Relaxed structures from a DFT study of B on Mg's site next to N on O's site in MgO (Fm-3m)

They can include metastable forms and reference structures, such as a clean host or a free molecule. Learned potentials proposed many of the starting structures, and made any amorphous part.

A periodic cell (BMg79NO79, charge -2), relaxed in r2SCAN:
160
Lattice="4.2038 8.4076 -8.4076 8.4076 8.4076 4.2038 8.4076 -8.4076 4.2038" pbc="T T T"
O 8.408 4.212 -6.302
Mg 4.19 6.295 -6.311
O 6.304 6.309 -6.298
Mg 8.407 6.312 -6.302
Mg 6.29 8.409 -6.298
O 8.399 8.409 -6.301
Mg 8.401 10.51 -6.301
Mg 10.503 2.102 -4.283
O 8.391 2.102 -4.239
Mg 4.217 4.191 -4.199
O 6.316 4.2 -4.198
Mg 8.427 4.194 -4.191
O 10.513 4.232 -4.242
Mg 12.597 4.214 -4.21
O 4.23 6.256 -4.201
Mg 6.311 6.296 -4.195
O 8.406 6.306 -4.202
Mg 10.512 6.307 -4.202
O 6.307 8.39 -4.199
Mg 8.404 8.403 -4.204
O 10.506 8.415 -4.213
O 8.396 10.51 -4.198
Mg 10.516 10.51 -4.22
O 12.583 10.51 -4.166
O 10.506 12.605 -4.213
O 10.508 2.102 -2.366
Mg 12.564 2.102 -2.166
Mg 6.322 0.014 -2.085
O 8.417 0 -2.1
O 12.613 -0.023 -2.12
O 2.107 2.102 -2.106
Mg 4.207 2.102 -2.103
O 6.285 2.102 -2.119
O 14.713 2.102 -2.112
O 4.201 4.194 -2.098
Mg 6.322 4.19 -2.085
O 8.417 4.204 -2.1
O 12.613 4.227 -2.12
Mg 14.697 4.203 -2.094
O 16.806 4.203 -2.097
O 6.307 6.3 -2.1
Mg 8.42 6.298 -2.089
Mg 12.598 6.316 -2.107
O 14.712 6.302 -2.094
Mg 16.815 6.3 -2.098
O 10.509 6.351 -2.127
O 8.401 8.417 -2.104
Mg 10.508 8.418 -2.118
O 12.61 8.417 -2.095
Mg 14.715 8.396 -2.09
O 16.816 8.399 -2.098
Mg 8.398 10.51 -2.102
O 10.497 10.51 -2.1
Mg 12.602 10.51 -2.096
O 14.707 10.51 -2.079
Mg 16.813 10.51 -2.097
Mg 10.508 12.601 -2.118
O 12.61 12.602 -2.095
Mg 14.715 12.623 -2.09
Mg 10.518 0.065 -2.034
Mg 8.491 2.102 -2.031
Mg 10.518 4.139 -2.034
Mg 10.498 -2.187 0
Mg 6.312 -2.089 -0.002
O 8.382 -2.142 -0.001
O 10.505 -0.269 0
Mg 12.564 -0.069 0.002
O 2.099 0.004 0.006
Mg 4.2 -0.004 0.006
O 6.281 -0.015 0
Mg 8.488 0.069 0
Mg 2.1 2.102 0.002
O 4.191 2.102 0.001
Mg 6.277 2.102 0.001
O 8.227 2.102 0
B 11.311 2.102 0.002
N 12.647 2.102 0.002
Mg 14.717 2.102 0.004
Mg 8.488 4.135 0
Mg 4.2 4.208 0.006
O 6.281 4.219 0
O 14.714 4.221 0.004
Mg 16.812 4.209 0
Mg 12.564 4.273 0.002
O 10.506 4.473 0
Mg 6.312 6.293 -0.002
O 8.382 6.346 -0.001
Mg 14.719 6.315 0.009
O 16.814 6.305 0.002
Mg 18.919 6.304 0.002
Mg 10.498 6.391 0
O 12.637 6.356 0.003
Mg 8.39 8.413 -0.003
O 10.507 8.436 -0.001
Mg 12.625 8.42 0.005
O 14.723 8.412 0.006
Mg 16.835 8.418 0.012
O 18.921 8.379 -0.038
Mg 21.004 8.398 -0.006
Mg 10.506 10.51 -0.001
O 12.609 10.51 -0.001
Mg 14.733 10.51 0.014
O 10.507 12.583 0
Mg 10.516 0.067 2.034
Mg 8.488 2.102 2.031
Mg 10.516 4.137 2.034
Mg 6.304 -4.185 2.094
O 8.407 -4.208 2.095
Mg 10.507 -4.211 2.115
O 6.305 -2.09 2.099
Mg 8.421 -2.088 2.088
O 10.511 -2.143 2.127
Mg 12.6 -2.113 2.11
Mg 6.318 0.015 2.088
O 8.415 0.003 2.099
O 12.613 -0.023 2.123
Mg 14.698 -0.002 2.1
O 6.277 2.102 2.118
O 14.712 2.102 2.122
Mg 6.318 4.189 2.088
O 8.415 4.201 2.099
O 12.613 4.227 2.123
Mg 14.698 4.206 2.1
O 16.808 4.195 2.1
O 6.305 6.293 2.099
Mg 8.421 6.292 2.088
O 10.511 6.347 2.127
Mg 12.6 6.317 2.11
O 14.714 6.312 2.104
Mg 16.828 6.314 2.115
O 18.917 6.261 2.077
O 8.407 8.412 2.095
Mg 10.506 8.415 2.115
O 12.609 8.418 2.106
Mg 12.562 2.102 2.169
O 10.504 2.102 2.369
O 8.435 -6.306 4.16
O 10.507 -4.208 4.21
O 8.407 -2.092 4.197
Mg 10.504 -2.096 4.201
O 12.61 -2.108 4.213
Mg 8.421 0.015 4.192
O 10.509 -0.025 4.245
Mg 12.595 -0.009 4.211
O 14.704 0 4.206
O 12.631 2.102 4.25
Mg 14.704 2.102 4.208
O 16.81 2.102 4.205
Mg 8.421 4.189 4.192
O 10.509 4.228 4.245
Mg 12.595 4.213 4.211
O 14.704 4.204 4.206
Mg 16.798 4.198 4.201
O 8.407 6.296 4.197
Mg 10.504 6.3 4.201
O 12.61 6.312 4.213
Mg 10.495 2.102 4.286
Mg 14.712 -0.018 6.298
O 14.719 2.102 6.288
Mg 16.82 2.102 6.299
